Relaxed surfaces of Zr3O (R-3m)

Miller indices refer to the conventional cell with roughly a = 8.8 Å, c = 9.7 Å. A slab's termination, or an adsorbate's site, needn't be the most stable one. Unless it was free, the lattice is the bulk crystal's, which may come from another functional.

A (10-10) slab (15 O and 45 Zr atoms), relaxed in r2SCAN:
60
Lattice="8.8355 0 0 0 9.643 0 0 0 27.7529" pbc="T T F"
O 1.924 9.621 7.838
O 4.422 6.424 8.355
Zr 2.843 1.662 8.594
Zr 5.948 1.55 8.71
Zr 5.843 4.751 8.707
Zr 2.895 4.862 8.708
Zr 2.932 8.042 8.706
Zr 6.014 7.884 8.794
Zr 0.141 0.019 8.974
Zr 0.011 6.389 9.014
Zr 8.821 3.22 9.07
O 2.263 3.222 10.034
O 6.602 3.193 10.021
Zr 4.434 9.62 11.065
Zr 4.413 3.213 11.157
O 0.016 0.002 11.338
Zr 1.541 1.608 11.342
Zr 7.337 1.615 11.343
Zr 1.489 4.812 11.339
Zr 7.33 4.847 11.297
Zr 1.504 8.007 11.322
Zr 7.352 8.049 11.358
Zr 4.423 6.417 11.465
O 6.532 6.43 12.549
O 2.296 6.417 12.569
Zr 0.027 0.014 13.806
Zr 2.978 1.618 13.852
Zr 5.894 1.613 13.853
O 4.437 3.214 13.876
Zr 8.834 3.214 13.876
Zr 2.978 4.811 13.901
Zr 5.894 4.816 13.9
Zr 0.027 6.414 13.947
Zr 2.984 8.036 13.876
Zr 5.862 8.036 13.876
O 2.296 0.012 15.184
O 6.532 9.641 15.204
Zr 4.423 0.012 16.288
Zr 1.489 1.617 16.414
Zr 1.541 4.82 16.411
Zr 7.337 4.814 16.41
O 0.016 6.427 16.415
Zr 7.352 8.023 16.395
Zr 1.504 8.065 16.431
Zr 7.33 1.582 16.456
Zr 4.413 3.216 16.596
Zr 4.434 6.452 16.688
O 2.263 3.207 17.719
O 6.602 3.236 17.732
Zr 0.011 0.04 18.739
Zr 8.821 3.208 18.683
Zr 0.141 6.41 18.779
Zr 2.895 1.566 19.045
Zr 5.843 1.678 19.046
Zr 5.948 4.878 19.043
Zr 2.932 8.03 19.047
Zr 6.014 8.187 18.959
Zr 2.843 4.767 19.159
O 4.422 0.005 19.398
O 1.924 6.451 19.915

A (10-10) slab (15 O and 45 Zr atoms), relaxed in r2SCAN with the first 24 atoms held:
60
Lattice="8.8355 0 0 0 9.643 0 0 0 26.491" pbc="T T F"
O 0 0 11.326
Zr 4.418 0 11.326
Zr 1.48 1.607 11.339
Zr 7.355 1.607 11.339
Zr 4.418 3.21 11.326
Zr 1.457 4.821 11.326
Zr 7.378 4.821 11.326
Zr 4.418 6.433 11.326
Zr 1.48 8.036 11.313
Zr 7.355 8.036 11.313
O 2.209 6.429 12.601
O 6.627 6.429 12.601
Zr 0 0.004 13.876
Zr 2.937 1.607 13.863
Zr 5.898 1.607 13.863
Zr 0 3.214 13.876
O 4.418 3.214 13.876
Zr 2.937 4.821 13.89
Zr 5.898 4.821 13.89
Zr 0 6.424 13.876
Zr 2.961 8.036 13.876
Zr 5.875 8.036 13.876
O 2.209 0 15.152
O 6.627 0 15.152
O 1.898 9.613 7.844
O 6.937 9.613 7.844
O 4.418 6.458 8.57
Zr 2.844 1.613 8.671
Zr 5.992 1.613 8.671
Zr 2.864 8.037 8.748
Zr 5.971 8.037 8.748
Zr 0 0.02 8.805
Zr 2.935 4.82 8.762
Zr 5.9 4.82 8.762
Zr 0 6.343 9.012
Zr 0 3.227 9.096
O 2.241 3.203 10.056
O 6.595 3.203 10.056
Zr 4.418 0.011 16.327
Zr 1.524 4.816 16.411
Zr 7.312 4.816 16.411
O 0 6.408 16.415
Zr 1.476 8.036 16.4
Zr 7.359 8.036 16.4
Zr 1.486 1.589 16.459
Zr 7.349 1.589 16.459
Zr 4.418 3.222 16.582
Zr 4.418 6.443 16.6
O 2.24 3.226 17.732
O 6.596 3.226 17.732
Zr 0 3.238 18.712
Zr 0 6.397 18.728
Zr 0 9.606 18.79
Zr 2.911 8.086 18.921
Zr 5.925 8.086 18.921
Zr 2.958 1.639 19.028
Zr 5.877 1.639 19.028
Zr 2.896 4.835 19.09
Zr 5.94 4.835 19.09
O 4.418 0.003 19.323

A (10-11) slab (6 O and 18 Zr atoms), relaxed in r2SCAN with the first 8 atoms held:
24
Lattice="6.0294 0 0 -0.4443 6.013 0 0 0 25.9862" pbc="T T F"
Zr 4.295 2.449 11.486
Zr 2.126 4.464 11.486
Zr 1.267 1.364 12.492
Zr 4.295 0.274 13.494
O 5.141 2.289 13.494
Zr -0.043 4.304 13.494
O 1.904 5.295 13.494
Zr 2.985 3.214 14.496
O 5.238 2.914 7.547
O 2.52 5.438 7.547
Zr 4.635 0.809 7.566
Zr 0.465 4.682 7.566
Zr 3.45 3.714 8.616
Zr 2.62 0.569 9.502
Zr 0.374 2.654 9.502
O 2.392 2.575 10.396
Zr 5.172 5.568 10.394
Zr 2.152 0.12 15.479
Zr -0.039 2.155 15.479
O 1.933 2.081 16.466
Zr 4.694 5.054 16.559
Zr 3.89 1.944 17.463
Zr 1.652 4.022 17.463
Zr 0.935 1.007 18.178

A (01-12) slab (9 O and 27 Zr atoms), relaxed in r2SCAN with the first 16 atoms held:
36
Lattice="6.0294 0 0 0 8.8355 0 0 0 27.2376" pbc="T T F"
O 5.585 0 11.579
Zr 2.57 2.961 11.579
Zr 5.585 4.418 11.579
Zr 2.57 5.875 11.579
Zr 3.429 0 12.943
Zr 0.401 1.48 12.946
Zr 0.401 7.355 12.946
O 2.348 2.209 13.619
O 2.348 6.627 13.619
Zr 4.295 2.937 14.292
Zr 1.267 4.418 14.295
Zr 4.295 5.898 14.292
Zr 5.141 0 15.658
Zr 2.126 1.457 15.658
O 5.141 4.418 15.658
Zr 2.126 7.378 15.658
O 5.763 4.418 7.917
Zr 0.911 2.964 8.844
Zr 0.911 5.871 8.844
Zr 3.934 4.418 9.012
O 2.888 2.396 9.415
O 2.888 6.439 9.415
Zr 4.684 1.55 10.294
Zr 4.684 7.286 10.294
Zr 1.608 0 10.378
Zr 5.966 2.928 17.012
Zr 2.97 4.418 17.026
Zr 5.966 5.908 17.012
O 1.856 2.131 17.743
O 1.856 6.705 17.743
Zr 0.947 0 18.201
Zr 3.882 1.531 18.429
Zr 3.882 7.305 18.429
Zr 4.53 4.418 19.56
Zr 1.594 2.989 19.716
Zr 1.594 5.847 19.716

A (11-23) slab (12 O and 36 Zr atoms), relaxed in r2SCAN with the first 22 atoms held:
48
Lattice="6.0294 0 0 0.4443 13.8668 0 0 0 25.3966" pbc="T T F"
Zr 2.57 1.63 10.97
Zr 4.74 6.232 10.956
Zr 0.845 10.85 10.97
Zr 5.585 3.022 11.399
Zr 1.711 7.646 11.395
O 2.793 9.956 11.399
Zr 3.874 12.266 11.402
Zr 2.57 4.415 11.827
Zr 4.74 9.061 11.827
Zr 0.845 13.68 11.841
O 2.348 0.311 12.698
O 5.585 7.245 12.698
Zr 4.295 0.81 13.556
Zr 0.401 5.428 13.569
Zr 2.57 10.074 13.569
Zr 1.267 2.223 13.994
O 2.348 4.533 13.998
Zr 3.429 6.843 14.001
Zr 5.585 11.467 13.998
Zr 4.295 3.639 14.427
Zr 0.401 8.257 14.44
Zr 2.57 12.86 14.427
O 3.175 11.546 7.733
Zr 3.069 7.061 8.384
Zr 5.068 11.658 8.409
Zr 0.953 2.501 8.547
O 2.995 1.866 8.7
Zr 6.095 8.38 8.942
Zr 2.042 12.836 8.881
Zr 3.82 3.866 9.008
Zr 4.709 0.703 9.249
Zr 0.824 5.267 9.2
Zr 2.953 9.887 9.181
O 2.824 5.694 10.035
O 6.022 12.692 10.08
O 5.177 1.837 15.301
O 2.354 8.747 15.333
Zr 0.101 0.054 16.138
Zr 2.139 4.59 16.18
Zr 4.294 9.18 16.274
Zr 3.036 1.42 16.377
Zr 5.019 6.002 16.48
Zr 1.164 10.406 16.512
O 2.509 13.279 16.695
Zr 5.948 2.91 17.021
Zr 2.077 7.349 17.002
Zr 4.278 12.101 16.963
O 5.419 10.503 17.557

A (22-43) slab (18 O and 54 Zr atoms), relaxed in r2SCAN:
72
Lattice="8.2067 0 0 3.4504 14.5457 0 0 0 24.7218" pbc="T T F"
Zr 2.365 0.819 7.536
Zr 8.885 5.61 7.496
Zr 7.394 10.356 7.537
O 5.28 9.759 7.653
O 3.408 2.554 7.919
O 9.296 9.636 7.964
Zr 4.506 12.078 8.035
Zr 9.811 13.935 8.05
Zr 7.628 2.486 8.073
Zr 4.759 4.186 8.055
Zr 5.967 7.502 8.065
Zr 3.195 9.163 8.093
Zr 3.184 6.436 9.24
Zr 4.829 1.579 9.296
Zr 9.815 11.261 9.334
Zr 1.989 3.511 9.367
O 5.29 5.88 9.361
Zr 8.677 8.058 9.354
Zr 7.077 13.033 9.399
O 11.24 12.953 9.374
O 9.304 5.752 9.609
Zr 0.701 0.235 9.884
Zr 7.252 5.062 9.908
Zr 5.777 9.987 9.916
Zr 4.05 12.049 11.131
Zr 7.29 2.376 11.181
Zr 5.619 7.232 11.159
O 5.228 1.681 11.444
Zr 2.766 8.938 11.487
Zr 4.33 3.998 11.571
Zr 9.309 13.891 11.563
O 1.024 1.516 11.669
Zr 1.557 5.88 11.734
O 6.748 9.054 11.655
Zr 8.203 10.705 11.733
Zr 3.141 1.029 11.795
Zr 6.558 12.876 12.927
Zr 1.495 3.2 12.989
Zr 8.141 8.026 12.988
O 2.95 4.851 13.067
O 8.675 12.389 13.052
Zr 0.39 0.014 13.159
Zr 6.933 4.967 13.235
Zr 5.368 9.907 13.151
O 4.471 12.224 13.278
Zr 10.615 11.53 13.541
Zr 5.648 1.856 13.591
Zr 4.08 6.673 13.563
Zr 3.921 3.918 14.806
Zr 2.447 8.843 14.814
Zr 8.998 13.67 14.838
O 8.601 8.154 15.113
Zr 2.622 0.872 15.323
O 6.665 0.952 15.348
Zr 8.09 2.644 15.388
Zr 9.228 5.847 15.368
O 4.408 8.025 15.361
Zr 7.709 10.394 15.355
Zr 4.869 12.326 15.426
Zr 6.515 7.469 15.482
Zr 6.504 4.743 16.629
Zr 10.277 11.419 16.649
Zr 5.192 1.827 16.687
Zr 3.732 6.404 16.657
Zr 4.939 9.719 16.667
Zr 11.545 14.516 16.672
O 8.609 4.27 16.757
O 6.29 11.351 16.803
O 4.419 4.146 17.069
Zr 2.304 3.55 17.185
Zr 9.02 8.295 17.225
Zr 7.333 13.086 17.186

A (12-32) slab (15 O and 45 Zr atoms), relaxed in r2SCAN with the first 21 atoms held:
60
Lattice="8.2067 0 0 -0.6529 10.6768 0 0 0 26.5956" pbc="T T F"
O 2.798 6.73 11.642
Zr 6.901 6.73 11.642
Zr 4.065 8.51 11.629
Zr 1.53 4.95 11.655
Zr 3.124 0.186 12.46
Zr 0.283 1.954 12.471
Zr 5.634 3.744 12.473
O 0.419 10.24 12.882
O 4.523 10.24 12.882
Zr 4.065 6.06 13.291
Zr 1.209 7.85 13.293
Zr 6.574 9.618 13.304
Zr 5.634 1.294 14.135
Zr 2.798 3.074 14.122
O 6.901 3.074 14.122
Zr -0.039 4.854 14.109
Zr 6.574 7.207 14.94
Zr 1.53 0.088 14.953
Zr 3.733 8.975 14.951
O 0.419 6.585 15.362
O 4.523 6.585 15.362
Zr 6.275 0.287 7.542
Zr 3.203 7.36 7.604
O 1.095 6.741 7.825
Zr 0.233 9.223 7.826
O 5.107 6.788 8.147
Zr 4.716 2.75 8.297
Zr 7.2 6.278 8.316
Zr 1.772 4.668 8.602
Zr 0.645 1.479 9.027
Zr 2.912 10.393 9.017
Zr 5.655 8.588 9.245
O 6.906 10.39 9.168
Zr 4.434 5.542 9.877
Zr 7.219 3.853 9.97
Zr 1.591 7.447 9.974
O 1.106 3.296 10.225
O 5.171 3.179 10.381
Zr 5.987 0.901 10.693
Zr 3.113 2.602 10.783
Zr -0.018 9.789 10.824
Zr -0.045 2.379 15.811
Zr 5.355 4.172 15.823
Zr 2.46 5.891 15.766
Zr 4.087 1.248 16.605
Zr 0.919 8.316 16.605
O 2.14 10.123 16.671
Zr 6.171 10.091 16.717
Zr 7.757 5.568 17.331
Zr 4.87 7.104 17.441
Zr 2.41 3.541 17.601
O 4.605 3.093 17.721
Zr 1.27 0.493 17.975
O 0.552 2.511 18.065
Zr 6.632 2.293 18.206
Zr 3.495 9.532 18.286
Zr 2.201 6.551 18.75
O 6.439 6.39 18.918
Zr 5.118 4.743 18.984
Zr 7.362 8.249 18.997
